Relaxed structures: R-3m GaGeTe(0001) on R-3m Bi2Se3(0001)

1 cell of GaGeTe(0001) on 1 of Bi2Se3(0001), with [2-1-10] along [1-210]; the film is strained by +2.3% and +2.3% in the plane and −1.3% along its normal. The learned potential PET-MAD placed the film on the substrate, for up to three pairs of terminations. DFT then relaxed up to 6 Å on each side of the interface, with the rest of the substrate held and the rest of the film rigid, and the same atoms of each slab alone.

The strained slab of R-3m GaGeTe(0001) alone (4 Ga, 4 Ge and 4 Te atoms), relaxed in r2SCAN+rVV10:
12
Lattice="4.1476 0 0 -2.0738 3.5919 0 0 0 33.6" pbc="T T F"
Te 2.071 3.584 6.977
Ga 2.071 1.191 8.187
Ge 2.066 1.19 10.616
Ge -0.01 2.388 11.388
Ga -0.008 2.387 13.819
Te 2.065 3.584 15.037
Te -0.012 2.389 18.567
Ga 2.062 3.587 19.785
Ge 2.063 3.585 22.214
Ge 2.064 1.192 22.987
Ga 2.065 1.197 25.415
Te -0.008 2.395 26.623
